Relaxed structures: P4/mmm FePt(001) on P63/mmc La(0001)

5 cells of FePt(001) on 3 of La(0001), with [110] along [11-20]; the film is strained by +1.1% and −2.8% in the plane and +0.9% along its normal. The learned potential PET-MAD placed the film on the substrate, for up to three pairs of terminations. DFT then relaxed up to 6 Å on each side of the interface, with the rest of the substrate held and the rest of the film rigid, and the same atoms of each slab alone.

The interface (20 Fe, 12 La and 20 Pt atoms), relaxed in r2SCAN+rVV10:
52
Lattice="3.7503 0 0 -1.8751 9.7435 0 0 0 38.4" pbc="T T F"
La 0.004 2.159 7.076
La 1.879 5.407 7.076
La 0.004 8.655 7.076
La 1.887 3.236 9.845
La 0.012 6.484 9.845
La -1.863 9.732 9.845
La 1.956 0.905 12.847
La 0.097 4.154 12.82
La 1.841 7.365 12.831
La 0.529 0.013 15.926
La 2.307 3.117 15.871
La -0.314 6.428 15.981
Pt 0.989 2.388 18.226
Pt 2.853 0.453 18.259
Pt -0.808 4.355 18.318
Pt 1.104 6.285 18.311
Pt -0.828 8.232 18.333
Fe 1.008 0.482 20.132
Fe 2.89 2.37 20.122
Fe 1.055 4.331 20.138
Fe 1.043 8.24 20.143
Fe -0.801 6.288 20.169
Pt 2.91 0.447 21.99
Pt 1.036 2.394 21.992
Pt -0.83 4.337 21.997
Pt 1.051 6.29 22.005
Pt -0.831 8.245 21.999
Fe 1.046 0.444 23.867
Fe 2.921 2.393 23.867
Fe 1.046 4.342 23.867
Fe -0.829 6.29 23.867
Fe 1.046 8.239 23.867
Pt 2.921 0.444 25.739
Pt 1.046 2.393 25.739
Pt -0.829 4.342 25.739
Pt 1.046 6.29 25.739
Pt -0.829 8.239 25.739
Fe 1.046 0.444 27.611
Fe 2.921 2.393 27.611
Fe 1.046 4.342 27.611
Fe -0.829 6.29 27.611
Fe 1.046 8.239 27.611
Pt 2.921 0.444 29.483
Pt 1.046 2.393 29.483
Pt -0.829 4.342 29.483
Pt 1.046 6.29 29.483
Pt -0.829 8.239 29.483
Fe 1.046 0.444 31.355
Fe 2.921 2.393 31.355
Fe 1.046 4.342 31.355
Fe -0.829 6.29 31.355
Fe 1.046 8.239 31.355

The strained slab of P4/mmm FePt(001) alone (20 Fe and 20 Pt atoms), relaxed in r2SCAN+rVV10:
40
Lattice="3.7503 0 0 -1.8751 9.7435 0 0 0 26.88" pbc="T T F"
Pt 3.065 0.406 6.955
Pt 1.19 2.355 6.955
Pt -0.686 4.304 6.955
Pt 1.19 6.253 6.955
Pt -0.686 8.201 6.955
Fe 1.19 0.406 8.745
Fe 3.065 2.355 8.746
Fe 1.19 4.304 8.746
Fe -0.686 6.253 8.745
Fe 1.19 8.201 8.746
Pt 3.065 0.406 10.641
Pt 1.19 2.355 10.641
Pt -0.686 4.304 10.641
Pt 1.19 6.252 10.641
Pt -0.686 8.201 10.641
Fe 1.19 0.406 12.504
Fe 3.065 2.355 12.504
Fe 1.19 4.304 12.504
Fe -0.685 6.252 12.504
Fe 1.19 8.201 12.504
Pt 3.065 0.406 14.376
Pt 1.19 2.355 14.376
Pt -0.685 4.304 14.376
Pt 1.19 6.252 14.376
Pt -0.685 8.201 14.376
Fe 1.19 0.406 16.248
Fe 3.065 2.355 16.248
Fe 1.19 4.304 16.248
Fe -0.685 6.252 16.248
Fe 1.19 8.201 16.248
Pt 3.065 0.406 18.12
Pt 1.19 2.355 18.12
Pt -0.685 4.304 18.12
Pt 1.19 6.252 18.12
Pt -0.685 8.201 18.12
Fe 1.19 0.406 19.992
Fe 3.065 2.355 19.992
Fe 1.19 4.304 19.992
Fe -0.685 6.252 19.992
Fe 1.19 8.201 19.992

The interface (20 Fe, 12 La and 20 Pt atoms), relaxed in r2SCAN+rVV10:
52
Lattice="3.7503 0 0 -1.8751 9.7435 0 0 0 38.4" pbc="T T F"
La 0.004 2.159 7.106
La 1.879 5.407 7.106
La 0.004 8.655 7.106
La 1.887 3.236 9.875
La 0.012 6.484 9.875
La -1.863 9.732 9.875
La 1.779 0.971 12.875
La -0.002 4.231 12.872
La 1.835 7.474 12.91
La 2.004 3.238 15.945
La 3.633 0.042 15.974
La -0.091 6.429 15.961
Fe 2.432 1.264 18.418
Fe 0.526 3.236 18.415
Fe 2.416 5.22 18.402
Fe 0.704 7.202 18.495
Fe -1.17 9.046 18.495
Pt 0.602 1.3 20.267
Pt 2.464 3.247 20.257
Pt 0.6 5.193 20.256
Pt -1.246 7.138 20.323
Pt 0.63 9.099 20.327
Fe 2.477 1.325 22.156
Fe 0.594 3.252 22.151
Fe 2.472 5.17 22.154
Fe 0.616 7.137 22.174
Fe -1.258 9.1 22.175
Pt 0.602 1.299 24.032
Pt 2.477 3.248 24.032
Pt 0.602 5.197 24.032
Pt -1.273 7.145 24.032
Pt 0.602 9.094 24.032
Fe 2.477 1.299 25.904
Fe 0.602 3.248 25.904
Fe 2.477 5.197 25.904
Fe 0.602 7.145 25.904
Fe -1.273 9.094 25.904
Pt 0.602 1.299 27.776
Pt 2.477 3.248 27.776
Pt 0.602 5.197 27.776
Pt -1.273 7.145 27.776
Pt 0.602 9.094 27.776
Fe 2.477 1.299 29.648
Fe 0.602 3.248 29.648
Fe 2.477 5.197 29.648
Fe 0.602 7.145 29.648
Fe -1.273 9.094 29.648
Pt 0.602 1.299 31.52
Pt 2.477 3.248 31.52
Pt 0.602 5.197 31.52
Pt -1.273 7.145 31.52
Pt 0.602 9.094 31.52

The strained slab of P4/mmm FePt(001) alone (20 Fe and 20 Pt atoms), relaxed in r2SCAN+rVV10:
40
Lattice="3.7503 0 0 -1.8751 9.7435 0 0 0 26.88" pbc="T T F"
Fe 2.399 1.276 6.916
Fe 0.524 3.225 6.916
Fe 2.399 5.174 6.916
Fe 0.524 7.122 6.916
Fe -1.351 9.071 6.916
Pt 0.524 1.276 8.752
Pt 2.399 3.225 8.752
Pt 0.524 5.174 8.752
Pt -1.352 7.122 8.752
Pt 0.524 9.071 8.752
Fe 2.399 1.276 10.633
Fe 0.523 3.225 10.633
Fe 2.399 5.174 10.633
Fe 0.524 7.122 10.633
Fe -1.352 9.071 10.633
Pt 0.523 1.276 12.504
Pt 2.399 3.225 12.504
Pt 0.523 5.174 12.504
Pt -1.352 7.122 12.504
Pt 0.523 9.071 12.504
Fe 2.399 1.276 14.376
Fe 0.523 3.225 14.376
Fe 2.399 5.174 14.376
Fe 0.523 7.122 14.376
Fe -1.352 9.071 14.376
Pt 0.523 1.276 16.248
Pt 2.399 3.225 16.248
Pt 0.523 5.174 16.248
Pt -1.352 7.122 16.248
Pt 0.523 9.071 16.248
Fe 2.399 1.276 18.12
Fe 0.523 3.225 18.12
Fe 2.399 5.174 18.12
Fe 0.523 7.122 18.12
Fe -1.352 9.071 18.12
Pt 0.523 1.276 19.992
Pt 2.399 3.225 19.992
Pt 0.523 5.174 19.992
Pt -1.352 7.122 19.992
Pt 0.523 9.071 19.992
